Relaxed structures: amorphous SiO2/HfO2 with an oxide layer of 50% Tc and 50% Zr

Each slab has the added oxide between SiO2 below and HfO2 above. Learned potentials melted, quenched and relaxed it. DFT then relaxed only its middle, for up to 12 steps.

A slab (Hf24O118Si24Tc4Zr4), relaxed in r2SCAN:
174
Lattice="10.5 0 0 0 10.5 0 0 0 31" pbc="T T F"
O 5.556 5.339 5.385
O 2.915 6.08 5.412
O 3.831 10.454 5.425
O 4.749 7.971 5.506
O 6.627 9.704 5.528
O 1.243 9.675 5.659
O 7.293 3.114 5.937
Si 4.431 6.442 5.891
O 9.223 9.119 5.927
O 1.045 4.351 6.046
O 0.517 7.113 6.044
Si 5.069 9.499 5.964
Si 2.395 0.167 6.223
O 1.891 1.73 6.277
O 9.864 2.401 6.349
Si 1.555 5.878 6.301
Si 6.113 4.17 6.383
Si 0.204 8.68 6.436
Si 7.862 9.688 6.605
Si 0.844 2.901 6.782
Si 8.362 2.306 6.915
O 4.822 3.277 6.856
O 8.015 0.734 7.094
O 4.457 6.346 7.505
O 5.171 9.845 7.563
O 6.718 4.893 7.722
O 2.683 10.059 7.709
O 7.599 8.615 7.82
O 1.917 5.953 7.883
O 0.293 8.938 8.043
Si 4.509 2.993 8.435
O 8.348 3.036 8.386
O 0.941 3.118 8.396
Si 4.021 10.445 8.545
O 3.85 1.557 8.634
Si 3.371 5.82 8.567
Si 7.117 3.914 8.966
O 3.652 4.265 8.985
O 5.878 2.957 9.332
Si 7.506 8.806 9.43
Si 10.444 8.353 9.559
O 10.325 6.771 9.853
O 6.645 7.524 9.901
O 4.095 9.71 9.95
Si 0.87 2.897 9.995
O 3.421 6.63 9.967
O 8.999 8.963 9.974
O 7.501 4.976 10.124
O 1.13 1.302 10.241
O 6.83 10.107 10.181
O 9.985 3.502 10.518
O 0.945 9.158 10.576
O 1.985 3.731 10.868
Si 6.882 6.309 10.935
Zr 9.548 5.366 11.229
Si 1.193 0.079 11.301
Si 3.969 6.549 11.494
O 5.462 5.929 11.557
Si 3.985 9.64 11.551
Si 6.836 0 11.747
O 8.093 6.623 11.906
O 7.51 1.45 11.988
O 4.008 8.095 12.037
O 2.661 10.415 12.011
O 5.232 0.016 12.2
Si 1.855 4.54 12.284
O 0.588 5.521 12.39
O 3.141 5.527 12.432
O 8.372 4.019 12.533
O 0.261 0.503 12.555
O 7.458 9.384 12.781
Si 7.873 2.637 13.082
O 3.832 1.958 13.398
O 1.606 3.408 13.424
O 6.308 2.775 13.738
Zr 0.395 1.921 13.9
O 8.923 2.097 14.201
Tc 5.075 1.563 14.406
Si 7.187 9.41 14.384
O 10.189 7.295 14.452
O 6.543 0.454 14.586
O 6.001 8.516 15.029
O 5.381 5.44 15.308
O 8.512 9.357 15.305
O 4.115 0.218 15.351
O 1.378 1.291 15.456
O 4.875 2.618 15.949
Tc 10.426 7.8 16.028
Tc 5.6 4.234 16.436
O 0.409 9.49 16.353
O 2.908 8.722 16.648
Hf 2.396 0.115 16.656
O 1.206 6.855 16.679
Hf 5.033 9.149 16.683
O 7.219 4.102 16.828
O 0.415 3.551 16.907
O 9.113 7.595 17.155
Zr 8.553 9.881 17.338
O 6.7 10.116 17.27
O 9.21 1.389 17.598
O 4.655 4.587 17.824
O 4.06 0.193 17.933
O 4.732 7.614 17.902
Tc 0.16 2.312 18.001
O 1.495 1.195 18.191
Zr 2.533 7.567 18.471
O 1.172 8.986 19.178
O 8.729 9.159 19.196
O 1.186 6.349 19.365
O 6.097 2.471 19.591
O 3.507 2.578 19.594
O 0.094 2.96 19.55
O 8.976 6.06 19.566
O 6.243 5.793 19.692
O 5.972 9.481 19.722
Hf 4.848 0.834 19.775
O 3.663 6.048 19.854
Hf 5.219 7.547 19.902
Hf 9.98 7.637 19.885
Hf 4.811 4.194 20.048
O 3.408 8.461 20.212
O 8.527 0.748 20.929
O 3.322 0.575 21.044
Hf 2.136 2.449 21.147
Hf 7.726 5.785 21.097
Hf 1.939 9.577 21.09
Hf 7.528 9.553 21.089
Hf 7.477 2.4 21.173
O 8.581 4.002 21.194
Hf 2.036 5.736 21.155
O 8.701 7.812 21.422
O 0.891 0.767 21.542
O 3.371 4.161 21.481
O 6.031 0.718 21.593
O 6.064 4.146 21.635
O 0.913 4.156 21.566
O 0.955 7.679 21.567
O 6.146 7.671 21.641
O 2.034 2.438 23.241
O 7.284 2.438 23.239
O 2.035 5.938 23.243
O 7.285 5.939 23.241
O 2.038 9.433 23.245
O 7.285 9.436 23.241
O 4.757 2.446 23.435
O 10.007 2.437 23.433
O 4.756 5.949 23.437
O 10.008 5.941 23.437
O 4.757 9.443 23.436
O 10.009 9.437 23.436
Hf 0.623 0.688 23.724
Hf 5.872 0.694 23.722
Hf 0.622 4.189 23.723
Hf 5.872 4.197 23.723
Hf 0.626 7.689 23.728
Hf 5.875 7.695 23.725
Hf 3.287 2.444 24.825
Hf 8.535 2.437 24.823
Hf 3.287 5.945 24.829
Hf 8.537 5.939 24.826
Hf 3.289 9.442 24.83
Hf 8.538 9.437 24.826
O 1.991 0.694 25.198
O 4.433 0.696 25.247
O 7.24 0.692 25.197
O 9.682 0.688 25.248
O 1.991 4.194 25.199
O 4.433 4.196 25.249
O 7.241 4.192 25.197
O 9.682 4.186 25.247
O 1.996 7.689 25.204
O 7.245 7.69 25.199
O 4.439 7.696 25.256
O 9.687 7.69 25.254

A slab (Hf24O118Si24Tc4Zr4), relaxed in r2SCAN:
174
Lattice="10.5 0 0 0 10.5 0 0 0 31" pbc="T T F"
O 7.792 6.409 5.363
O 9.318 0.576 5.477
O 6.5 4.325 5.516
O 5.131 6.697 5.471
O 0.735 9.336 5.501
O 4.4 3.028 5.553
O 9.634 3.344 5.647
O 1.735 3.892 5.738
O 7.236 1.981 5.802
O 2.828 7.731 5.76
Si 6.416 5.857 5.938
O 10.344 5.91 5.854
Si 8.843 1.992 6.137
Si 5.953 2.95 6.118
O 9.013 8.357 6.117
Si 9.833 9.723 6.213
Si 0.259 4.372 6.258
Si 9.035 6.769 6.319
Si 2.049 9.017 6.358
Si 3.193 3.701 6.466
O 2.794 10.474 6.466
Si 3.943 6.858 6.574
O 3.531 5.275 6.947
O 3.059 2.506 7.589
O 6.294 5.914 7.567
O 9.304 1.963 7.706
O 5.747 2.725 7.707
Si 2.815 0.906 7.818
O 4.352 7.884 7.81
O 1.593 8.544 7.841
O 9.842 10.011 7.813
O 0.318 4.396 7.885
O 8.743 6.346 7.891
Si 10.226 0.905 8.54
O 1.346 0.961 8.509
O 3.918 0.04 8.704
Si 7.461 5.685 8.669
O 7.516 4.09 8.986
Si 4.292 8.962 9.069
Si 6.273 3.055 9.181
Si 0.623 5.029 9.328
O 1.504 6.383 9.269
Si 1.627 7.994 9.347
O 5.705 8.957 9.865
O 6.799 1.76 9.993
O 5.009 3.661 10.036
O 3.069 8.386 9.987
O 9.809 1.11 10.06
O 6.983 6.319 10.066
O 1.43 3.888 10.153
O 9.806 5.411 10.222
O 0.435 8.701 10.156
O 8.32 8.9 10.666
Si 6.751 8.984 11.116
Si 9.816 8.788 11.315
Si 6.872 1.491 11.601
Si 4.776 3.721 11.649
Si 9.89 1.232 11.662
Si 6.79 6.12 11.674
Si 1.474 3.631 11.752
Si 9.757 5.764 11.825
O 6.572 10.416 11.888
O 8.409 1.802 12.109
O 0.65 2.226 12.081
O 3.147 3.654 12.073
O 5.527 5.138 12.106
O 9.947 7.361 12.107
O 6.509 7.681 12.099
O 10.067 10.175 12.173
O 5.707 2.48 12.255
O 8.191 5.481 12.262
O 3.774 9.913 12.336
O 0.524 4.85 12.42
O 1.636 8.52 13.366
Tc 3.24 8.963 13.618
O 4.226 7.457 13.772
O 8.329 1.25 14.948
O 3.341 9.876 15.057
O 9.73 5.893 15.18
O 1.578 3.78 15.375
O 6.593 6.379 15.431
Hf 4.638 6.383 15.462
O 6.368 10.013 15.639
O 2.603 6.604 15.89
Zr 0.936 5.533 16.047
Tc 7.403 0.69 16.217
O 4.586 4.566 16.346
Hf 8.245 6.243 16.443
O 4.514 7.964 16.731
O 1.391 8.647 16.669
O 0.07 1.461 17.007
O 6.526 2.062 16.971
Hf 1.598 2.625 16.954
O 3.516 2.058 17.442
Tc 2.852 8.238 17.413
O 8.429 10.489 17.43
Hf 5.106 3.318 17.705
O 0.811 4.274 17.739
O 10.213 6.513 17.745
O 7.935 4.905 17.873
O 7.848 7.584 17.878
O 3.074 9.697 18.446
O 2.575 6.995 18.496
Zr 9.886 1.057 18.83
O 5.43 4.743 19.104
Hf 9.864 4.78 19.091
Hf 9.556 7.901 19.07
O 0.099 9.675 19.147
O 1.502 2.057 19.169
Zr 6.774 6.282 19.346
Hf 3.374 1.035 19.358
O 9.185 2.954 19.503
O 5.332 7.639 19.487
O 5.316 10.418 19.648
O 4.611 2.55 19.716
O 7.903 0.885 19.819
O 7.89 8.929 19.934
O 8.793 6.254 20.06
O 0.787 7.489 20.252
O 0.85 4.703 20.54
Tc 6.727 10.071 20.589
O 10.319 0.984 20.999
O 2.454 0.697 21.067
Hf 4.845 4.123 21.074
Zr 1.009 9.575 21.086
O 3.417 5.812 21.164
Hf 1.218 2.555 21.271
O 6.01 5.902 21.272
Hf 4.653 7.427 21.311
Hf 8.303 2.218 21.407
Hf 1.549 6.298 21.568
O 6.628 3.337 21.723
O 3.008 3.378 21.846
O 2.8 8.372 21.766
O 6.184 8.804 21.809
O 6.806 0.693 21.912
O 9.914 3.295 21.974
O 10.007 8.879 21.956
O 1.243 2.057 23.515
O 4.74 2.058 23.515
O 8.241 2.058 23.516
O 1.243 7.308 23.507
O 4.743 7.309 23.506
O 8.244 7.309 23.508
O 1.243 4.584 23.705
O 4.74 4.583 23.702
O 8.242 4.585 23.704
O 1.242 9.835 23.704
O 4.748 9.837 23.703
O 8.246 9.838 23.701
Hf 2.991 3.466 23.997
Hf 6.49 3.469 23.994
Hf 9.991 3.469 23.996
Hf 2.995 8.721 23.987
Hf 6.496 8.721 23.988
Hf 9.993 8.72 23.99
Hf 1.243 0.804 25.098
Hf 4.745 0.804 25.097
Hf 8.245 0.804 25.098
Hf 1.244 6.056 25.092
Hf 4.742 6.057 25.09
Hf 8.243 6.057 25.092
O 2.99 2.097 25.473
O 6.488 2.101 25.47
O 9.995 2.099 25.47
O 2.993 4.907 25.521
O 6.49 4.911 25.516
O 9.992 4.909 25.519
O 2.991 7.349 25.459
O 6.493 7.352 25.462
O 9.995 7.35 25.464
O 2.996 10.155 25.517
O 6.498 10.157 25.519
O 9.991 10.156 25.522

A slab (Hf24O118Si24Tc4Zr4), relaxed in r2SCAN:
174
Lattice="10.5 0 0 0 10.5 0 0 0 31" pbc="T T F"
O 3.676 7.601 5.259
O 3.082 10.198 5.392
O 2.661 4.949 5.549
O 5.307 5.463 5.474
O 2.122 2.226 5.555
O 0.123 4.007 5.75
O 5.762 9.239 5.765
Si 3.829 6.07 5.856
Si 4.127 9.036 5.938
O 0.396 0.261 5.983
O 7.866 4.524 6.007
O 7.292 7.121 5.999
Si 1.979 0.696 6.131
O 8.884 2.026 6.108
Si 1.704 3.715 6.112
O 8.358 9.813 6.062
Si 9.169 3.607 6.433
Si 6.698 5.622 6.355
Si 7.172 8.71 6.431
Si 9.377 0.523 6.561
O 3.804 6.419 7.438
O 4.008 9.13 7.554
O 2.336 0.606 7.726
O 1.901 3.538 7.714
O 6.119 5.39 7.906
O 9.402 3.874 8.018
O 7.287 8.563 8.065
O 9.405 0.626 8.188
O 8.967 6.445 8.301
Si 3.455 10.267 8.55
Si 4.685 5.792 8.63
Si 9.754 5.168 8.923
O 0.86 5.498 8.975
Si 8.414 7.812 8.976
O 4.608 0.813 9.072
Si 2.051 4.353 9.124
O 3.635 4.731 9.287
O 9.553 8.892 9.389
Si 9.548 10.497 9.637
O 5.046 6.88 9.757
O 2.745 9.488 9.773
O 9.156 4.74 10.334
O 0.386 0.448 10.413
O 7.872 7.306 10.41
O 1.721 3.594 10.539
O 5.746 9.361 10.542
Si 5.155 0.408 10.575
O 8.361 0.591 10.55
Si 5.199 7.871 11.017
O 6.103 1.593 11.069
Si 3.002 9.479 11.381
O 3.925 0.298 11.633
Si 7.577 1.428 11.697
O 3.754 8.102 11.721
Si 8.929 4.339 11.866
Si 0.69 0.382 12.005
O 8.13 2.925 11.996
Si 7.722 7.128 12.01
Si 1.303 3.381 12.09
O 6.114 7.206 12.169
O 1.69 9.646 12.265
O 1.296 1.811 12.425
O 10.401 4.077 12.478
O 8.243 5.664 12.518
O 8.437 8.363 12.778
O 9.921 0.067 12.891
O 7.459 0.437 12.99
O 2.312 4.03 13.23
Si 8.59 9.846 13.433
O 6.206 8.352 14.638
O 3.675 7.533 14.685
O 8.756 9.759 15.022
Tc 2.459 3.751 15.058
O 7.328 3.562 15.231
O 2.587 2.112 15.344
O 5.703 1.506 15.489
O 3.9 4.473 15.493
Tc 4.973 7.904 15.673
O 0.345 8.065 15.725
O 1.175 4.344 16.032
Si 9.512 8.887 16.154
Tc 6.688 2.529 16.393
O 5.659 6.514 16.591
O 4.746 9.354 16.646
O 8.385 7.884 16.759
O 8.142 1.865 17.237
O 3.183 7.272 17.318
O 8.647 4.861 17.364
Hf 1.416 8.092 17.417
O 10.142 9.785 17.359
O 5.856 3.552 17.561
O 2.277 10.116 17.606
Zr 7.535 6.451 17.711
O 5.986 0.914 18.026
O 0.6 2.368 18.237
O 3.663 4.784 18.209
O 0.454 6.405 18.23
Zr 10.228 4.218 18.286
O 3.706 2.048 18.418
Zr 4.254 10.425 18.381
Hf 0.691 0.457 18.653
O 6.144 7.698 18.825
Hf 4.339 6.815 18.891
Tc 4.248 3.488 19.238
Hf 7.519 1.532 19.264
O 0.991 8.613 19.439
O 3.864 8.783 19.5
O 8.763 3.184 19.559
O 8.31 6.745 19.564
O 9.213 0.394 19.665
O 5.409 5.123 19.811
O 5.676 2.624 20.113
Hf 10.277 7.036 20.09
O 2.23 0.326 20.172
O 10.399 4.916 20.236
O 6.119 10.3 20.21
O 2.982 3.621 20.446
Zr 7.181 8.392 20.536
O 3.246 6.648 20.583
Hf 2.452 8.636 21.018
O 9.199 8.585 20.963
O 7.809 1.655 21.517
Hf 9.404 3.429 21.461
O 6.234 7.139 21.637
Hf 9.362 0.012 21.72
O 0.138 1.748 21.653
O 1.112 7.042 21.669
Hf 5.939 5.25 21.785
Hf 2.216 5.322 21.834
Hf 5.871 0.832 21.906
Hf 2.184 1.079 22.02
O 4.072 1.672 22.091
O 7.658 4.303 22.23
O 3.763 9.558 22.248
O 0.835 9.795 22.221
O 7.444 9.723 22.311
O 0.684 4.151 22.386
O 4.101 4.666 22.379
O 2.331 0.335 23.95
O 5.831 0.338 23.944
O 9.322 0.337 23.946
O 2.333 5.586 23.954
O 5.835 5.589 23.956
O 9.324 5.587 23.958
O 2.335 3.057 24.143
O 5.832 3.06 24.148
O 9.33 3.061 24.146
O 2.334 8.307 24.146
O 5.837 8.307 24.149
O 9.333 8.307 24.146
Hf 0.583 4.174 24.435
Hf 4.084 4.174 24.437
Hf 7.581 4.177 24.44
Hf 0.583 9.422 24.431
Hf 4.086 9.421 24.43
Hf 7.583 9.423 24.43
Hf 2.333 1.585 25.533
Hf 5.831 1.583 25.533
Hf 9.329 1.586 25.532
Hf 2.334 6.837 25.538
Hf 5.835 6.836 25.542
Hf 9.332 6.838 25.542
O 0.576 0.29 25.902
O 4.085 0.287 25.903
O 7.578 0.29 25.904
O 0.584 5.54 25.91
O 4.083 5.54 25.912
O 7.58 5.54 25.92
O 0.584 2.73 25.955
O 4.08 2.729 25.962
O 7.581 2.732 25.962
O 0.584 7.983 25.96
O 4.084 7.982 25.96
O 7.586 7.985 25.964

A slab (Hf24O118Si24Tc4Zr4), relaxed in r2SCAN:
174
Lattice="10.5 0 0 0 10.5 0 0 0 31" pbc="T T F"
O 2.317 4.683 5.27
O 10.159 4.002 5.432
O 4.77 3.497 5.463
O 4.715 6.122 5.54
O 7.372 3.883 5.822
Si 3.841 4.795 5.862
O 1.594 2.268 6.043
Si 1.159 3.825 6.058
O 6.919 7.622 6.074
O 6.469 1.469 6.295
Si 6.066 3.047 6.346
O 2.811 0.039 6.416
Si 8.874 3.632 6.383
O 8.157 9.908 6.416
Si 5.41 7.195 6.55
O 4.389 8.449 6.618
O 8.982 2.022 6.677
O 9.612 7.793 6.83
Si 7.846 0.887 6.973
Si 8.081 8.376 6.958
Si 2.26 1.358 7.192
Si 3.17 9.232 7.309
O 3.602 4.779 7.461
O 1.856 8.238 7.476
O 1.033 4.197 7.645
O 8.996 4.578 7.706
O 5.712 3.369 7.918
O 3.384 2.216 8.004
Si 0.318 7.854 7.951
O 5.585 6.609 8.065
O 1.217 0.791 8.295
Si 4.162 3.597 8.403
O 7.567 8.204 8.517
O 7.768 0.681 8.558
Si 10.361 4.846 8.559
O 0.245 6.421 8.725
O 3.718 9.927 8.685
O 10.392 9.069 8.927
Si 6.559 7.181 9.23
Si 0.539 10.433 9.474
O 7.364 5.931 9.906
Si 8.272 1.131 10.002
O 3.97 3.81 9.999
O 10.438 4.167 10.002
O 9.79 0.668 10.206
O 8.372 2.673 10.467
O 5.81 7.955 10.468
O 1.493 10.118 10.722
O 7.129 0.411 10.956
Si 9.53 3.582 11.185
O 4.333 6.018 11.315
O 6.165 4.085 11.391
Si 4.572 4.415 11.369
Si 7.28 5.267 11.39
Si 5.393 7.133 11.807
O 8.704 4.766 11.906
O 10.49 2.962 12.3
Si 1.418 10.202 12.316
O 6.727 6.412 12.395
O 4.988 10.452 12.432
Tc 6.816 0.203 12.753
O 1.815 1.203 12.795
O 3.983 3.955 12.792
O 2.568 9.168 12.774
O 8.069 1.451 13.09
O 4.828 7.954 13.053
O 7.676 9.303 13.144
O 0.045 9.816 13.092
Si 4.062 9.336 13.255
Si 0.928 2.378 13.47
O 1.914 3.433 14.181
Si 3.54 3.408 14.243
Zr 9.291 0.229 14.323
O 4.067 1.887 14.268
O 6.326 0.637 14.595
O 10.489 1.747 14.636
O 4.09 9.798 14.799
Si 4.784 0.739 15.121
O 0.259 5.664 15.311
O 4.056 4.095 15.63
O 7.385 3.698 15.77
O 9.161 10.414 16.21
O 5.441 7.551 16.604
O 4.577 1.012 16.669
O 9.832 7.793 16.728
Tc 10.272 6.178 16.822
O 2.824 8.111 16.823
Tc 7.525 3.8 17.425
O 8.909 5.22 17.44
Hf 10.306 0.696 17.639
Zr 4.353 4.023 17.626
Tc 4.182 7.662 17.687
O 1.539 10.243 17.77
O 8.602 2.522 17.869
O 6.374 5.221 17.916
O 0.591 2.415 18.033
O 6.071 2.763 17.975
O 3.756 5.943 18.002
O 1.054 5.99 17.971
Hf 3.36 0.624 18.173
O 3.171 2.622 18.324
O 4.568 9.383 18.401
O 9.91 0.165 19.499
O 4.955 7.449 19.644
O 4.763 0.876 19.77
O 4.993 4.176 19.846
O 7.299 0.625 19.906
Hf 1.135 2.777 19.891
O 7.571 4.117 19.884
O 10.32 4.373 19.861
O 7.401 7.727 19.904
O 10.249 7.745 19.858
O 2.311 7.81 19.873
O 2.124 0.725 20.012
O 2.321 4.424 19.981
Hf 6.289 5.874 20.123
Hf 6.144 9.404 20.064
Zr 6.209 2.422 20.229
Zr 0.963 6.059 20.226
Hf 0.956 9.401 20.214
O 10.062 2.307 21.226
Hf 8.836 0.636 21.32
Hf 8.968 4.163 21.372
Hf 3.648 7.67 21.393
Hf 8.854 7.722 21.385
Hf 3.563 0.779 21.465
Hf 3.68 4.237 21.453
O 4.778 9.425 21.483
O 4.853 5.969 21.633
O 4.837 2.464 21.733
O 10.026 5.998 21.703
O 10.056 9.484 21.704
O 7.574 2.42 21.844
O 2.309 2.524 21.816
O 7.528 5.908 21.785
O 7.481 9.438 21.815
O 2.29 6.052 21.882
O 2.27 9.461 21.864
O 3.428 0.713 23.519
O 8.679 0.706 23.527
O 3.426 4.215 23.524
O 8.677 4.212 23.527
O 3.421 7.722 23.522
O 8.673 7.711 23.526
O 0.902 0.714 23.714
O 6.153 0.713 23.72
O 0.9 4.215 23.715
O 6.153 4.213 23.721
O 0.897 7.715 23.715
O 6.148 7.713 23.718
Hf 2.018 2.464 24.005
Hf 7.268 2.462 24.013
Hf 2.014 5.967 24.006
Hf 7.265 5.965 24.012
Hf 2.017 9.465 24.003
Hf 7.266 9.463 24.011
Hf 4.681 0.712 25.105
Hf 9.936 0.71 25.107
Hf 4.681 4.212 25.108
Hf 9.933 4.212 25.108
Hf 4.678 7.714 25.106
Hf 9.931 7.713 25.108
O 0.582 2.462 25.528
O 3.389 2.466 25.476
O 5.83 2.462 25.534
O 8.642 2.465 25.483
O 0.579 5.964 25.531
O 3.386 5.969 25.477
O 5.826 5.964 25.534
O 8.639 5.965 25.481
O 0.581 9.463 25.53
O 3.388 9.469 25.477
O 5.829 9.461 25.533
O 8.639 9.462 25.484

A slab (Hf24O118Si24Tc4Zr4), relaxed in r2SCAN:
174
Lattice="10.5 0 0 0 10.5 0 0 0 31" pbc="T T F"
O 1.498 8.148 5.293
O 4.139 8.991 5.423
O 9.318 9.075 5.395
O 3.448 6.298 5.713
O 6.758 9.815 5.663
Si 2.994 7.885 5.896
Si 0.307 8.926 6.085
O 0.81 10.486 6.188
Si 5.265 9.789 6.349
Si 8.231 9.89 6.321
O 5.073 0.924 6.524
O 8.931 0.849 6.713
O 4.364 3.748 6.754
O 0.397 2.699 6.966
Si 3.603 5.219 6.974
Si 0.012 1.104 7.076
Si 4.455 2.186 7.361
O 2.082 4.79 7.405
O 2.825 8.132 7.504
O 10.45 8.149 7.503
O 2.952 1.601 7.559
O 5.263 8.869 7.727
O 8.076 9.159 7.754
Si 1.056 3.74 8.074
O 4.382 6.175 8.082
O 8.307 6.559 8.174
Si 9.045 8.014 8.332
Si 4.171 7.804 8.363
O 0.596 0.721 8.574
O 5.297 2.321 8.76
Si 2.056 1.378 8.892
O 6.665 4.502 8.875
O 10.365 4.466 8.881
O 1.799 2.937 9.293
Si 7.631 5.697 9.427
Si 5.831 3.443 9.779
O 9.461 8.411 9.84
O 3.96 8.224 9.87
O 2.667 0.581 10.111
O 6.724 6.597 10.425
Si 10.148 4.46 10.498
O 8.693 5.151 10.525
O 4.559 4.062 10.596
O 6.813 2.77 10.896
O 0.785 5.4 11.189
O 10.078 3.075 11.391
Si 4.392 8.596 11.369
Si 9.609 8.736 11.398
O 5.999 8.672 11.501
Si 2.915 0.676 11.703
Si 6.953 7.408 11.821
O 3.966 10.02 11.939
O 9.518 10.275 12.031
O 3.598 2.061 12.091
Si 4.068 3.599 12.087
O 8.473 7.847 12.1
O 0.571 8.523 12.116
O 3.624 7.48 12.217
Si 6.779 2.769 12.515
O 1.622 0.436 12.63
O 2.781 4.405 12.595
Si 1.335 5.156 12.704
O 6.439 1.201 12.987
Si 9.825 3.068 13.041
O 5.461 3.614 12.981
Si 0.377 9.955 12.966
O 8.177 3.199 13.194
O 6.546 6.774 13.236
O 0.135 4.411 13.493
O 1.624 6.452 13.6
Si 3.071 7.138 13.696
O 10.411 1.951 14.028
O 5.533 9.282 13.959
O 4.235 6.185 14.276
Tc 6.59 0.093 14.419
O 0.161 9.751 14.563
O 8.292 0.293 14.665
O 3.008 8.432 14.659
Zr 5.705 7.314 14.922
O 5.811 0.925 15.67
O 7.139 9.002 15.661
Zr 0.878 1.259 15.782
O 6.913 5.989 15.892
O 2.519 0.258 16.049
Hf 9.171 9.184 16.065
O 9.577 4.642 16.193
O 9.599 7.322 16.289
O 3.816 6.808 16.536
O 4.285 4.101 16.562
Zr 2.894 8.917 16.61
Tc 7.968 4.873 16.774
O 7.184 3.411 16.867
O 10.299 0.114 17.044
O 4.858 8.996 17.043
O 1.308 2.554 17.183
O 1.892 5.257 17.285
O 8.025 1.037 17.471
Tc 3.7 5.357 17.502
Hf 0.146 6.251 17.62
O 1.419 7.929 17.678
Zr 6.255 10.29 17.695
O 8.3 9.199 18.031
O 8.283 5.531 18.316
O 5.323 1.285 18.477
O 5.025 5.805 18.523
Tc 9.162 0.553 18.791
O 10.15 1.929 19.097
Hf 1.429 3.067 19.089
O 0.141 4.66 19.139
O 3.254 4.09 19.216
O 10.115 7.19 19.337
O 2.964 6.713 19.537
O 3.19 9.251 19.45
O 6.228 9.302 19.492
O 10.108 9.809 19.617
O 6.377 3.815 19.684
Hf 4.785 2.711 19.826
O 6.658 6.893 19.759
Hf 4.786 7.709 19.886
Hf 8.283 8.004 19.903
Hf 1.429 8.06 19.925
O 7.929 0.84 20.032
O 2.574 1.635 19.999
Hf 3.134 0.013 21.056
Hf 6.721 5.196 21.063
Hf 10.085 5.201 21.097
Hf 3.009 5.288 21.133
O 4.939 1.199 21.184
O 8.507 6.448 21.209
Hf 6.472 10.41 21.189
O 4.779 6.385 21.34
O 1.251 6.514 21.3
O 1.363 3.9 21.375
O 4.806 9.123 21.538
O 8.067 9.114 21.508
O 1.551 9.288 21.484
O 4.618 3.875 21.56
O 8.407 3.992 21.553
O 3.078 5.085 23.206
O 6.56 5.088 23.208
O 10.079 5.089 23.203
O 3.062 10.333 23.203
O 6.582 10.335 23.208
O 10.077 10.34 23.209
O 3.071 2.556 23.39
O 6.567 2.562 23.396
O 10.072 2.566 23.406
O 3.075 7.809 23.398
O 6.579 7.812 23.405
O 10.077 7.812 23.395
Hf 1.325 3.679 23.687
Hf 4.817 3.682 23.691
Hf 8.319 3.677 23.689
Hf 1.326 8.93 23.689
Hf 4.825 8.923 23.687
Hf 8.329 8.931 23.695
Hf 3.069 1.093 24.784
Hf 6.57 1.096 24.786
Hf 10.073 1.094 24.792
Hf 3.074 6.342 24.79
Hf 6.573 6.341 24.792
Hf 10.077 6.346 24.786
O 1.327 2.244 25.215
O 4.817 2.242 25.215
O 8.315 2.243 25.214
O 4.819 5.05 25.169
O 1.327 5.052 25.158
O 8.322 5.052 25.155
O 1.324 7.494 25.216
O 4.824 7.492 25.218
O 8.329 7.492 25.218
O 1.321 10.302 25.164
O 4.82 10.302 25.151
O 8.327 10.303 25.166
